Relaxed structures: Fr2RhF5

In Fr2RhF5, a fraction x of the Fr atoms was replaced by Cs. Every composition used one cell of 8 atoms with 2 of these sites, and the atoms and the lattice relaxed.

Fr2RhF5 (P4/mmm), spin-polarized, relaxed in rMS-RPBEl (VASP):
{"group": "P4/mmm", "cell": {"a": 7.017, "c": 4.148}, "sites": [["F", "1b", 0, 0, 0.5], ["F", "4j", 0.2021, 0.2021, 0], ["Fr", "2e", 0, 0.5, 0.5], ["Rh", "1a", 0, 0, 0]]}

FrCsRhF5 (Pmmm), relaxed in PBEsol (our DFT code):
{"group": "Pmmm", "cell": {"a": 4.038, "b": 6.513, "c": 6.678}, "sites": [["Cs", "1f", 0.5, 0.5, 0], ["F", "1b", 0.5, 0, 0], ["F", "4u", 0, 0.2151, 0.2083], ["Fr", "1d", 0.5, 0, 0.5], ["Rh", "1a", 0, 0, 0]]}

FrCsRhF5 (Pmmm), relaxed in rMS-RPBEl (VASP):
{"group": "Pmmm", "cell": {"a": 4.138, "b": 6.883, "c": 7.022}, "sites": [["Cs", "1f", 0.5, 0.5, 0], ["F", "1b", 0.5, 0, 0], ["F", "4u", 0, 0.2064, 0.2016], ["Fr", "1d", 0.5, 0, 0.5], ["Rh", "1a", 0, 0, 0]]}

FrCsRhF5 (Pmmm), relaxed in HSE06 (our DFT code):
{"group": "Pmmm", "cell": {"a": 4.04, "b": 6.682, "c": 6.857}, "sites": [["Cs", "1f", 0.5, 0.5, 0], ["F", "1b", 0.5, 0, 0], ["F", "4u", 0, 0.2089, 0.2025], ["Fr", "1d", 0.5, 0, 0.5], ["Rh", "1a", 0, 0, 0]]}

FrCsRhF5 (Pmmm), relaxed in HSEsol (our DFT code):
{"group": "Pmmm", "cell": {"a": 3.987, "b": 6.538, "c": 6.708}, "sites": [["Cs", "1f", 0.5, 0.5, 0], ["F", "1b", 0.5, 0, 0], ["F", "4u", 0, 0.2119, 0.2053], ["Fr", "1d", 0.5, 0, 0.5], ["Rh", "1a", 0, 0, 0]]}

Cs2RhF5 (P4/mmm), relaxed in r2SCAN (our DFT code):
{"group": "P4/mmm", "cell": {"a": 6.583, "c": 4.037}, "sites": [["Cs", "2e", 0, 0.5, 0.5], ["F", "1b", 0, 0, 0.5], ["F", "4j", 0.2126, 0.2126, 0], ["Rh", "1a", 0, 0, 0]]}

Cs2RhF5 (P4/mmm), relaxed in PBEsol (our DFT code):
{"group": "P4/mmm", "cell": {"a": 6.517, "c": 4.024}, "sites": [["Cs", "2e", 0, 0.5, 0.5], ["F", "1b", 0, 0, 0.5], ["F", "4j", 0.2141, 0.2141, 0], ["Rh", "1a", 0, 0, 0]]}

Cs2RhF5 (P4/mmm), relaxed in HSE06 (our DFT code):
{"group": "P4/mmm", "cell": {"a": 6.688, "c": 4.029}, "sites": [["Cs", "2e", 0, 0.5, 0.5], ["F", "1b", 0, 0, 0.5], ["F", "4j", 0.2081, 0.2081, 0], ["Rh", "1a", 0, 0, 0]]}

Cs2RhF5 (P4/mmm), relaxed in HSEsol (our DFT code):
{"group": "P4/mmm", "cell": {"a": 6.541, "c": 3.977}, "sites": [["Cs", "2e", 0, 0.5, 0.5], ["F", "1b", 0, 0, 0.5], ["F", "4j", 0.2111, 0.2111, 0], ["Rh", "1a", 0, 0, 0]]}
